Relaxed surfaces of LuYPt6 (Fm-3m)

Miller indices refer to the conventional cell with roughly a = 8.1 Å. A slab's termination, or an adsorbate's site, needn't be the most stable one. Unless it was free, the lattice is the bulk crystal's, which may come from another functional.

A (111) slab (3 Lu, 18 Pt and 3 Y atoms), relaxed in r2SCAN with the first 8 atoms held:
24
Lattice="5.7611 0 0 -2.8805 4.9893 0 0 0 27.0598" pbc="T T F"
Pt 0 1.663 12.354
Y 2.881 1.663 12.354
Pt -1.44 4.158 12.354
Pt 1.44 4.158 12.354
Pt 1.44 0.832 14.706
Pt 4.321 0.832 14.706
Lu 0 3.326 14.706
Pt 2.881 3.326 14.706
Y 0 3.326 7.487
Pt 1.419 0.819 7.725
Pt 4.342 0.819 7.725
Pt 2.881 3.35 7.725
Lu 0 0 10.016
Pt -1.424 2.504 9.998
Pt 1.424 2.504 9.998
Pt 0 4.97 9.998
Y 0 0 17.081
Pt 2.881 0.01 17.052
Pt 1.449 2.49 17.052
Pt 4.312 2.49 17.052
Pt 0 1.664 19.373
Pt -1.44 4.157 19.373
Pt 1.44 4.157 19.373
Lu 2.881 1.663 19.453

A (110) slab (4 Lu, 24 Pt and 4 Y atoms), relaxed in r2SCAN:
32
Lattice="5.7611 0 0 0 8.1474 0 0 0 26.8222" pbc="T T F"
Pt 1.395 2.08 7.853
Pt 4.366 2.08 7.853
Y 2.881 8.102 8.97
Lu 2.881 4.077 9.105
Pt 0 4.13 9.183
Pt 0 8.119 9.21
Pt 1.442 6.115 10.457
Pt 4.319 6.115 10.457
Pt 1.467 2.015 10.558
Pt 4.294 2.015 10.558
Pt 2.881 4.099 11.949
Pt 2.881 8.106 11.914
Y 0 4.101 11.987
Lu 0 8.109 11.997
Pt 1.425 2.032 13.369
Pt 4.336 2.032 13.369
Pt 1.456 6.106 13.454
Pt 4.305 6.106 13.454
Y 2.881 0.027 14.835
Lu 2.881 4.035 14.825
Pt 0 0.025 14.873
Pt 0 4.032 14.908
Pt 1.414 6.089 16.264
Pt 4.347 6.089 16.264
Pt 1.439 2.041 16.365
Pt 4.322 2.041 16.365
Pt 2.881 0.056 17.64
Pt 2.881 4.045 17.613
Lu 0 0.003 17.717
Y 0 4.028 17.852
Pt 1.485 6.153 18.969
Pt 4.276 6.153 18.969

A (331) slab (6 Lu, 36 Pt and 6 Y atoms), relaxed in r2SCAN with the first 24 atoms held:
48
Lattice="5.7611 0 0 2.8805 12.556 0 0 0 27.4495" pbc="T T F"
Pt 2.881 5.287 11.388
Y 5.761 5.287 11.388
Pt 4.321 11.565 11.388
Pt 7.201 11.565 11.388
Pt 2.881 1.322 12.323
Lu 5.761 1.322 12.323
Pt 4.321 7.6 12.323
Pt 7.201 7.6 12.323
Pt 1.44 3.635 13.257
Pt 4.321 3.635 13.257
Y 2.881 9.913 13.257
Pt 5.761 9.913 13.257
Lu 2.881 5.948 14.192
Pt 5.761 5.948 14.192
Pt 4.321 12.226 14.192
Pt 7.201 12.226 14.192
Y 2.881 1.983 15.127
Pt 5.761 1.983 15.127
Pt 4.321 8.261 15.127
Pt 7.201 8.261 15.127
Pt 1.44 4.295 16.061
Pt 4.321 4.295 16.061
Pt 2.881 10.573 16.061
Lu 5.761 10.573 16.061
Pt 1.392 2.473 7.872
Pt 4.369 2.473 7.872
Lu 2.881 4.731 8.585
Pt 5.761 4.798 8.635
Y 2.881 0.602 9.447
Pt 4.331 6.982 9.572
Pt 7.191 6.982 9.572
Pt 5.761 0.66 9.652
Pt 1.478 2.97 10.494
Pt 4.283 2.97 10.494
Pt 2.881 9.264 10.494
Lu 5.761 9.28 10.462
Pt 2.881 6.604 16.917
Pt 1.405 0.298 16.964
Pt 4.356 0.298 16.964
Y 5.761 6.559 17.088
Pt 2.881 2.674 17.825
Lu 5.761 2.641 17.897
Pt 4.342 8.924 17.86
Pt 7.181 8.924 17.86
Pt 5.761 11.115 18.78
Y 2.881 11.131 18.987
Pt 1.485 0.926 19.568
Pt 4.276 0.926 19.568

A (211) slab (7 Lu, 42 Pt and 7 Y atoms), relaxed in r2SCAN with the first 24 atoms held:
56
Lattice="5.7611 0 0 0 14.1117 0 0 0 26.1101" pbc="T T F"
Pt 1.44 2.352 10.976
Pt 4.321 2.352 10.976
Pt 1.44 9.408 10.976
Pt 4.321 9.408 10.976
Lu 0 0 11.808
Pt 2.881 0 11.808
Y 0 7.056 11.808
Pt 2.881 7.056 11.808
Pt 1.44 4.704 12.639
Pt 4.321 4.704 12.639
Pt 1.44 11.76 12.639
Pt 4.321 11.76 12.639
Pt 0 2.352 13.471
Y 2.881 2.352 13.471
Pt 0 9.408 13.471
Lu 2.881 9.408 13.471
Pt 1.44 0 14.302
Pt 4.321 0 14.302
Pt 1.44 7.056 14.302
Pt 4.321 7.056 14.302
Lu 0 4.704 15.134
Pt 2.881 4.704 15.134
Y 0 11.76 15.134
Pt 2.881 11.76 15.134
Pt 1.452 11.721 7.819
Pt 4.309 11.721 7.819
Pt 1.488 4.705 7.851
Pt 4.273 4.705 7.851
Y 0 2.33 8.33
Lu 0 9.404 8.448
Pt 2.881 2.397 8.531
Pt 2.881 9.419 8.505
Pt 1.433 0.057 9.277
Pt 4.328 0.057 9.277
Pt 1.442 7.111 9.259
Pt 4.319 7.111 9.259
Pt 0 4.72 10.156
Lu 2.881 4.725 10.213
Pt 0 11.801 10.166
Y 2.881 11.78 10.177
Pt 1.423 9.341 15.933
Pt 4.338 9.341 15.933
Pt 1.408 2.303 15.951
Pt 4.353 2.303 15.951
Pt 0 0.011 16.847
Lu 2.881 0.044 16.891
Pt 0 7.044 16.851
Y 2.881 7.086 17.005
Pt 1.355 4.747 17.576
Pt 4.406 4.747 17.576
Pt 1.369 11.871 17.607
Pt 4.392 11.871 17.607
Pt 2.881 2.61 18.206
Pt 2.881 9.731 18.185
Lu 0 9.432 18.351
Y 0 2.28 18.474
